Relaxed crystal structures

UB2O6 (C2/c), relaxed in r2SCAN:
{"group": "C2/c", "cell": {"a": 12.567, "b": 4.192, "c": 10.511, "beta": 122.06}, "sites": [["U", "4e", 0, 0.2446, 0.25], ["B", "8f", 0.199, 0.6523, 0.2493], ["O", "8f", 0.1022, 0.7611, 0.2546], ["O", "8f", 0.2025, 0.323, 0.239], ["O", "8f", 0.0896, 0.2496, 0.4487]]}

CaRe2O6 (Pmc21), relaxed in r2SCAN:
{"group": "Pmc2_1", "cell": {"a": 7.606, "b": 5.382, "c": 5.409}, "sites": [["Ca", "2a", 0, 0.7425, 0.02], ["Re", "4c", 0.2608, 0.7544, 0.4999], ["O", "2a", 0, 0.8155, 0.4924], ["O", "2b", 0.5, 0.7095, 0.5031], ["O", "4c", 0.2105, 0.4841, 0.2658], ["O", "4c", 0.2714, 0.0161, 0.7343]]}

CaRe2O6 (C2/m), no spin, relaxed in r2SCAN:
{"group": "C2/m", "cell": {"a": 5.117, "b": 8.329, "c": 5.317, "beta": 87.68}, "sites": [["Ca", "2a", 0, 0, 0], ["Re", "4h", 0, 0.3574, 0.5], ["O", "4i", 0.3661, 0, 0.2441], ["O", "8j", 0.8197, 0.1786, 0.3094]]}

CaRe2O7 (Cmc21), relaxed in r2SCAN:
{"group": "Cmc2_1", "cell": {"a": 17.343, "b": 5.319, "c": 5.368}, "sites": [["Ca", "4a", 0, 0.7474, 0.02], ["Re", "8b", 0.1198, 0.7479, 0.4848], ["O", "4a", 0, 0.812, 0.4811], ["O", "8b", 0.2136, 0.6753, 0.5054], ["O", "8b", 0.0881, 0.4711, 0.2666], ["O", "8b", 0.1187, 0.0371, 0.7014]]}

CaRe2O6 (P21/c), relaxed in r2SCAN:
{"group": "P2_1/c", "cell": {"a": 9.232, "b": 4.936, "c": 5.572, "beta": 122.11}, "sites": [["Ca", "2b", 0.5, 0, 0], ["Re", "4e", 0.1454, 0.9868, 0.0237], ["O", "4e", 0.0679, 0.2325, 0.2287], ["O", "4e", 0.2251, 0.7211, 0.3167], ["O", "4e", 0.3569, 0.1497, 0.212]]}

CaRe2O6 (Pmc21), relaxed in r2SCAN:
{"group": "Pmc2_1", "cell": {"a": 3.756, "b": 5.633, "c": 10.208}, "sites": [["Ca", "2b", 0.5, 0.2324, 0.04], ["Re", "2a", 0, 0.7835, 0.1056], ["Re", "2a", 0, 0.7062, 0.8577], ["O", "2a", 0, 0.0123, 0.9529], ["O", "2a", 0, 0.4786, 0.0102], ["O", "2a", 0, 0.1026, 0.1969], ["O", "2a", 0, 0.4121, 0.7576], ["O", "2b", 0.5, 0.7925, 0.1056], ["O", "2b", 0.5, 0.7043, 0.856]]}
